Relaxed structures: Pnma Ni2Si(101) on P63/mmc MnTe(0001)

2 cells of Ni2Si(101) on 4 of MnTe(0001), with [010] along [01-10]; the film is strained by −3.7% and −3.8% in the plane and +5.4% along its normal. The learned potential PET-MAD placed the film on the substrate, for up to three pairs of terminations. DFT then relaxed up to 6 Å on each side of the interface, with the rest of the substrate held and the rest of the film rigid, and the same atoms of each slab alone.

The strained slab of Pnma Ni2Si(101) alone (48 Ni and 24 Si atoms), relaxed in r2SCAN+rVV10:
72
Lattice="-6.169 -3.5617 0 4.1127 -7.1233 0 0 0 25.6" pbc="T T F"
Ni -2.509 -6.223 7.136
Ni 0.465 -4.506 7.136
Si 0.987 -8.845 7.182
Si 3.805 -6.602 7.367
Ni -1.87 -3.896 7.395
Ni -4.336 -3.479 7.55
Ni 1.34 -2.333 7.625
Ni -0.998 -1.552 7.55
Ni -1.161 -8.333 7.864
Ni 1.618 -6.729 7.864
Si 2.548 -4.424 7.854
Si -0.649 -6.012 8.182
Si -3.264 -4.957 8.911
Si -0.255 -3.219 8.911
Ni -2.613 -2.608 9.322
Ni 0.475 -0.834 9.364
Ni 3.307 -5.74 9.62
Ni 0.225 -7.525 9.725
Ni -2.242 -6.893 9.681
Ni 0.911 -5.072 9.68
Si -0.663 -9.556 9.894
Si 2.429 -7.771 9.894
Ni -1.472 -4.586 10.308
Ni 1.596 -2.776 10.294
Ni -3.792 -4.11 11.103
Ni -0.724 -2.338 11.103
Si -0.506 -6.26 11.414
Si 2.577 -4.477 11.366
Ni -1.391 -8.299 11.64
Ni 1.702 -6.513 11.64
Ni -3.061 -1.831 11.703
Ni 0.022 -0.047 11.696
Ni -2.653 -6.12 12.147
Ni 0.445 -4.331 12.147
Si -1.957 -3.746 12.411
Si 1.129 -1.969 12.391
Si -0.558 -9.723 13.2
Si 2.526 -7.942 13.2
Ni 0.149 -7.398 13.424
Ni 3.234 -5.617 13.424
Ni -1.115 -5.209 13.929
Ni -3.548 -4.556 13.877
Ni 1.969 -3.428 13.929
Ni -0.463 -2.775 13.877
Si -1.992 -7.25 14.145
Si 1.092 -5.469 14.145
Ni -2.815 -2.257 14.476
Ni 0.27 -0.477 14.476
Ni -1.029 -8.913 15.294
Ni 2.056 -7.132 15.294
Si -1.839 -3.946 15.696
Si 1.245 -2.165 15.696
Ni -0.29 -6.632 15.86
Ni -2.721 -5.982 15.878
Ni 2.795 -4.851 15.86
Ni 0.364 -4.202 15.878
Ni -4.009 -3.75 16.198
Ni -0.924 -1.969 16.198
Si 0.815 -8.544 16.644
Si 3.9 -6.763 16.644
Si -1.903 -7.396 17.519
Si 1.182 -5.615 17.519
Ni -1.138 -5.161 17.68
Ni 1.946 -3.38 17.68
Ni -2.381 -3.005 17.981
Ni 0.703 -1.225 17.981
Ni -0.672 -9.527 18.066
Ni 2.412 -7.746 18.066
Si -3.307 -4.965 18.213
Si -0.222 -3.185 18.213
Ni 0.089 -7.284 18.425
Ni 3.174 -5.503 18.425

The interface (28 Mn, 48 Ni, 24 Si and 28 Te atoms), relaxed in r2SCAN+rVV10:
128
Lattice="-6.169 -3.5617 0 4.1127 -7.1233 0 0 0 50.4" pbc="T T F"
Te -0.286 -9.659 6.939
Te -2.343 -6.098 6.939
Mn -0.413 -7.355 8.486
Mn -2.469 -3.793 8.486
Mn -1.841 -10.557 8.936
Mn -3.897 -6.995 8.936
Te 2.081 -8.295 10.142
Te 0.024 -4.733 10.142
Te -2.061 -8.311 10.664
Te -4.117 -4.749 10.664
Mn 0.094 -7.059 12.081
Mn -1.962 -3.497 12.081
Mn 4.019 -7.175 12.213
Mn 1.962 -3.613 12.213
Te -2.056 -5.936 13.886
Te 2.056 -5.936 13.886
Te -4.113 -2.374 13.886
Te 0 -2.374 13.886
Mn 0 -7.123 15.529
Mn -2.056 -3.562 15.529
Mn 2.056 -3.562 15.529
Mn 0 0 15.529
Te -2.056 -8.31 17.171
Te -4.113 -4.749 17.171
Te 0 -4.749 17.171
Te -2.056 -1.187 17.171
Mn 0 -7.123 18.814
Mn -2.056 -3.562 18.814
Mn 2.056 -3.562 18.814
Mn 0 0 18.814
Te -2.056 -5.936 20.457
Te 2.056 -5.936 20.457
Te -4.113 -2.374 20.457
Te 0 -2.374 20.457
Mn 0 -7.123 22.1
Mn -2.056 -3.562 22.1
Mn 2.056 -3.562 22.1
Mn 0 0 22.1
Te -2.056 -8.31 23.743
Te -4.113 -4.749 23.743
Te 0 -4.749 23.743
Te -2.056 -1.187 23.743
Mn -4.122 -7.035 25.413
Mn -6.129 -3.559 25.405
Mn 0.015 -7.164 25.451
Mn -2.065 -3.564 25.459
Te -4.115 -2.391 26.932
Te -1.928 -5.906 26.99
Te -0.024 -2.464 27.268
Te 1.875 -6.105 27.577
Mn -1.915 -10.536 28.569
Mn -3.759 -7.161 28.552
Mn -1.243 -4.077 29.271
Te -3.997 -4.731 29.907
Te -1.561 -8.277 30.215
Mn 0.988 -6.687 30.282
Si -0.106 -4.256 31.594
Ni -2.492 -3.624 31.785
Ni 0.587 -1.807 31.919
Ni 3.424 -6.621 32.08
Si -3.247 -5.949 32.072
Ni 0.23 -8.472 32.177
Si -1.675 -1.482 32.316
Ni -2.184 -7.788 32.547
Ni 0.931 -6.043 32.553
Si -4.684 -3.401 32.663
Ni -1.403 -5.43 33.173
Ni 1.557 -3.742 33.153
Ni -0.738 -3.157 33.691
Si -0.424 -7.243 34.036
Si 2.663 -5.522 33.985
Ni -3.777 -5.033 34.053
Ni 1.763 -7.536 34.312
Ni -3.041 -2.738 34.271
Ni 0.034 -0.934 34.266
Ni -1.325 -9.243 34.398
Ni -2.616 -7.082 34.894
Ni 0.484 -5.253 34.939
Si -1.878 -4.572 35.211
Si 1.053 -2.883 35.203
Si -4.61 -3.585 35.89
Si -1.497 -1.838 35.853
Ni 0.221 -8.359 36.141
Ni 3.269 -6.586 36.117
Ni -1.07 -6.176 36.656
Ni -3.509 -5.486 36.652
Ni 2.033 -4.38 36.671
Ni -0.411 -3.725 36.738
Si -1.923 -8.24 36.863
Si 1.154 -6.441 36.88
Ni -2.761 -3.208 37.224
Ni 0.313 -1.431 37.228
Ni -0.952 -9.917 38.066
Ni 2.133 -8.136 38.066
Si -1.783 -4.911 38.391
Si 1.302 -3.13 38.391
Ni -0.219 -7.621 38.591
Ni -2.663 -6.949 38.6
Ni 2.865 -5.841 38.591
Ni 0.421 -5.168 38.6
Ni -3.916 -4.78 39.114
Ni -0.831 -2.999 39.114
Si -3.227 -2.412 39.382
Si -0.142 -0.631 39.382
Si -1.789 -8.46 40.067
Si 1.296 -6.679 40.067
Ni -1.111 -6.075 40.349
Ni 1.973 -4.294 40.349
Ni -2.392 -3.857 40.925
Ni -4.793 -3.261 40.867
Ni 0.692 -2.076 40.925
Ni -1.708 -1.48 40.867
Si -3.271 -5.894 41.216
Si -0.187 -4.113 41.216
Ni 0.068 -8.117 41.331
Ni 3.152 -6.336 41.331
Ni -2.27 -7.627 42.161
Ni 0.815 -5.846 42.161
Ni -1.544 -5.323 42.744
Ni 1.541 -3.543 42.744
Si -3.104 -2.617 42.795
Si -0.02 -0.836 42.795
Ni -4.008 -4.611 42.882
Ni -0.924 -2.83 42.882
Ni -1.196 -9.485 43.186
Ni 1.889 -7.704 43.186
Si -0.441 -7.231 43.436
Si 2.644 -5.45 43.436

The strained slab of Pnma Ni2Si(101) alone (48 Ni and 24 Si atoms), relaxed in r2SCAN+rVV10:
72
Lattice="-6.169 -3.5617 0 4.1127 -7.1233 0 0 0 25.6" pbc="T T F"
Si -3.222 -5.977 6.995
Si -0.138 -4.196 6.995
Ni -2.476 -3.707 7.208
Ni 0.608 -1.926 7.208
Ni 0.339 -8.583 7.502
Ni 3.423 -6.802 7.502
Si -4.681 -3.45 7.542
Si -1.597 -1.669 7.542
Ni -2.142 -7.849 7.664
Ni 0.943 -6.068 7.664
Ni -1.41 -5.555 8.274
Ni 1.675 -3.774 8.274
Ni -3.748 -5.066 9.08
Ni -0.664 -3.285 9.08
Si -0.398 -7.307 9.153
Si 2.687 -5.526 9.153
Ni -1.264 -9.368 9.422
Ni 1.82 -7.587 9.422
Ni -2.986 -2.825 9.566
Ni 0.099 -1.045 9.566
Ni -2.556 -7.131 10.102
Ni 0.529 -5.35 10.102
Si -1.878 -4.744 10.339
Si 1.207 -2.963 10.339
Si -4.6 -3.592 11.06
Si -1.515 -1.811 11.06
Ni 0.2 -8.343 11.252
Ni 3.285 -6.562 11.252
Ni -3.498 -5.499 11.824
Ni -0.413 -3.719 11.824
Ni -1.044 -6.188 11.853
Ni 2.041 -4.408 11.853
Si -1.913 -8.245 12.059
Si 1.172 -6.464 12.059
Ni -2.762 -3.213 12.387
Ni 0.322 -1.432 12.387
Ni -0.945 -9.923 13.227
Ni 2.139 -8.142 13.227
Si -1.777 -4.917 13.552
Si 1.308 -3.136 13.552
Ni -0.213 -7.627 13.752
Ni -2.657 -6.955 13.761
Ni 2.871 -5.847 13.752
Ni 0.427 -5.174 13.761
Ni -3.91 -4.786 14.275
Ni -0.825 -3.005 14.275
Si -3.221 -2.418 14.543
Si -0.136 -0.637 14.543
Si -1.783 -8.466 15.228
Si 1.302 -6.685 15.228
Ni -1.105 -6.081 15.51
Ni 1.98 -4.3 15.51
Ni -4.787 -3.267 16.028
Ni -1.702 -1.487 16.028
Ni -2.386 -3.863 16.087
Ni 0.698 -2.082 16.087
Si -3.265 -5.9 16.377
Si -0.181 -4.119 16.377
Ni 0.074 -8.123 16.492
Ni 3.159 -6.342 16.492
Ni -2.264 -7.633 17.322
Ni 0.821 -5.852 17.322
Ni -1.538 -5.329 17.906
Ni 1.547 -3.549 17.906
Ni -4.002 -4.617 18.044
Ni -0.918 -2.836 18.044
Si -3.098 -2.623 17.957
Si -0.014 -0.842 17.957
Ni -1.189 -9.491 18.347
Ni 1.895 -7.71 18.347
Si -0.435 -7.237 18.597
Si 2.65 -5.456 18.597

The interface (28 Mn, 48 Ni, 24 Si and 28 Te atoms), relaxed in r2SCAN+rVV10:
128
Lattice="-6.169 -3.5617 0 4.1127 -7.1233 0 0 0 50.4" pbc="T T F"
Te -0.286 -9.659 6.786
Te -2.343 -6.098 6.786
Mn -0.413 -7.355 8.333
Mn -2.469 -3.793 8.333
Mn -1.841 -10.557 8.783
Mn -3.897 -6.995 8.783
Te 2.081 -8.295 9.989
Te 0.024 -4.733 9.989
Te -2.061 -8.311 10.511
Te -4.117 -4.749 10.511
Mn 0.094 -7.059 11.928
Mn -1.962 -3.497 11.928
Mn 4.019 -7.175 12.059
Mn 1.962 -3.613 12.059
Te -2.056 -5.936 13.733
Te 2.056 -5.936 13.733
Te -4.113 -2.374 13.733
Te 0 -2.374 13.733
Mn 0 -7.123 15.376
Mn -2.056 -3.562 15.376
Mn 2.056 -3.562 15.376
Mn 0 0 15.376
Te -2.056 -8.31 17.018
Te -4.113 -4.749 17.018
Te 0 -4.749 17.018
Te -2.056 -1.187 17.018
Mn 0 -7.123 18.661
Mn -2.056 -3.562 18.661
Mn 2.056 -3.562 18.661
Mn 0 0 18.661
Te -2.056 -5.936 20.304
Te 2.056 -5.936 20.304
Te -4.113 -2.374 20.304
Te 0 -2.374 20.304
Mn 0 -7.123 21.947
Mn -2.056 -3.562 21.947
Mn 2.056 -3.562 21.947
Mn 0 0 21.947
Te -2.056 -8.31 23.59
Te -4.113 -4.749 23.59
Te 0 -4.749 23.59
Te -2.056 -1.187 23.59
Mn -2.064 -10.646 25.147
Mn -0.025 -7.07 25.263
Mn -2.051 -3.649 25.321
Mn -4.056 -7.145 25.419
Te -0.003 -9.465 26.641
Te -1.979 -5.928 26.983
Te 1.914 -5.954 27.06
Te -0.042 -2.45 27.224
Mn -1.947 -10.549 28.119
Mn -3.958 -6.552 28.962
Mn 0.028 -6.32 29.231
Te -3.592 -3.793 29.64
Mn -0.855 -3.299 29.685
Te -2.048 -8.398 29.873
Si -1.803 -5.037 31.387
Ni 0.376 -5.041 31.419
Si 0.967 -2.854 31.383
Ni -0.493 -7.472 31.653
Ni -3.029 -6.847 31.656
Ni 2.842 -5.863 31.82
Ni -4.056 -4.53 32.073
Ni -1.147 -2.926 32.201
Si -0.312 -0.707 32.178
Si -3.429 -2.176 32.369
Si 1.069 -6.552 33.041
Si -2.046 -8.234 33.231
Ni 1.692 -4.208 33.415
Ni -1.299 -5.925 33.452
Ni -5.07 -3.084 33.844
Ni -2.61 -3.774 33.926
Ni 0.544 -1.986 33.859
Ni -1.892 -1.306 33.924
Si -3.45 -5.844 34.087
Si -0.396 -3.999 34.201
Ni -0.162 -7.919 34.432
Ni 2.875 -6.131 34.457
Ni 0.59 -5.716 35.274
Ni -2.498 -7.471 35.353
Si -3.339 -2.478 35.597
Si -0.225 -0.697 35.571
Ni -4.192 -4.538 35.829
Ni -1.752 -5.197 35.898
Ni 1.319 -3.419 35.88
Ni -1.126 -2.725 35.885
Ni -1.346 -9.477 36.343
Ni 1.745 -7.69 36.348
Si -0.631 -7.119 36.591
Si 2.422 -5.347 36.592
Si -3.364 -5.979 37.392
Si -0.279 -4.198 37.392
Ni -2.662 -3.623 37.632
Ni 0.423 -1.842 37.632
Ni 0.175 -8.553 38.139
Ni -2.249 -7.915 38.093
Ni 3.259 -6.772 38.139
Ni 0.835 -6.135 38.093
Si -4.809 -3.473 38.329
Si -1.725 -1.692 38.329
Ni -1.517 -5.618 38.705
Ni 1.567 -3.837 38.705
Ni -3.839 -5.156 39.498
Ni -0.754 -3.375 39.498
Si -0.54 -7.307 39.921
Si 2.545 -5.526 39.921
Ni -3.104 -2.869 40.01
Ni -0.019 -1.088 40.01
Ni -1.416 -9.353 40.109
Ni 1.668 -7.572 40.109
Ni -2.706 -7.117 40.451
Ni 0.378 -5.336 40.451
Si -2.007 -4.764 40.891
Si 1.077 -2.984 40.891
Si -4.588 -3.854 41.492
Si -1.503 -2.073 41.492
Ni 0.167 -8.532 41.893
Ni 3.251 -6.751 41.893
Ni -1.087 -6.358 42.189
Ni 1.998 -4.577 42.189
Ni -3.491 -5.755 42.339
Ni -0.407 -3.974 42.339
Si -2.02 -8.303 42.547
Si 1.064 -6.522 42.547
Ni -2.767 -3.449 42.741
Ni 0.318 -1.668 42.741
Ni -5.1 -2.969 43.424
Ni -2.016 -1.188 43.424

The strained slab of Pnma Ni2Si(101) alone (48 Ni and 24 Si atoms), relaxed in r2SCAN+rVV10:
72
Lattice="-6.169 -3.5617 0 4.1127 -7.1233 0 0 0 25.6" pbc="T T F"
Si -1.822 -5.062 6.792
Ni -0.459 -7.423 7.033
Si 1.01 -2.844 6.955
Ni -2.996 -6.859 7.135
Ni 0.321 -4.944 7.135
Ni 2.745 -5.85 7.173
Ni -3.979 -4.543 7.428
Ni -1.194 -2.935 7.428
Si -0.268 -0.629 7.524
Si -3.488 -2.178 7.664
Si -1.915 -8.409 8.454
Si 1.122 -6.655 8.456
Ni -1.259 -6.039 8.859
Ni 1.836 -4.275 8.903
Ni -2.547 -3.807 9.24
Ni -4.989 -3.185 9.245
Ni 0.546 -2.042 9.19
Ni -1.865 -1.381 9.244
Si -3.42 -5.855 9.435
Si -0.337 -4.075 9.435
Ni -0.117 -8.017 9.867
Ni 2.959 -6.22 9.858
Ni -2.436 -7.544 10.636
Ni 0.633 -5.772 10.637
Si -0.174 -0.793 10.945
Si -3.258 -2.574 10.969
Ni -1.708 -5.26 11.231
Ni -4.138 -4.613 11.203
Ni 1.377 -3.479 11.231
Ni -1.051 -2.831 11.203
Ni -1.294 -9.551 11.694
Ni 1.8 -7.765 11.694
Si 2.479 -5.391 11.949
Si -0.608 -7.168 11.966
Si -3.297 -6.069 12.741
Si -0.213 -4.288 12.741
Ni -2.595 -3.713 12.98
Ni 0.49 -1.932 12.98
Ni -2.183 -8.005 13.442
Ni 0.902 -6.224 13.442
Ni 0.242 -8.642 13.487
Ni 3.326 -6.862 13.487
Si -4.743 -3.563 13.678
Si -1.658 -1.782 13.678
Ni -1.45 -5.708 14.053
Ni 1.634 -3.927 14.053
Ni -3.772 -5.245 14.846
Ni -0.688 -3.465 14.846
Si -0.473 -7.397 15.269
Si 2.611 -5.616 15.269
Ni -3.037 -2.958 15.358
Ni 0.047 -1.177 15.358
Ni -1.349 -9.443 15.457
Ni 1.735 -7.662 15.457
Ni -2.639 -7.206 15.799
Ni 0.445 -5.426 15.799
Si -1.941 -4.854 16.239
Si 1.144 -3.073 16.239
Si -4.521 -3.943 16.84
Si -1.437 -2.163 16.84
Ni 0.234 -8.621 17.241
Ni 3.318 -6.84 17.241
Ni -1.02 -6.448 17.537
Ni 2.065 -4.667 17.537
Ni -3.425 -5.845 17.687
Ni -0.34 -4.064 17.687
Si -1.954 -8.393 17.895
Si 1.131 -6.612 17.895
Ni -2.7 -3.538 18.089
Ni 0.385 -1.757 18.089
Ni -5.034 -3.059 18.772
Ni -1.949 -1.278 18.772
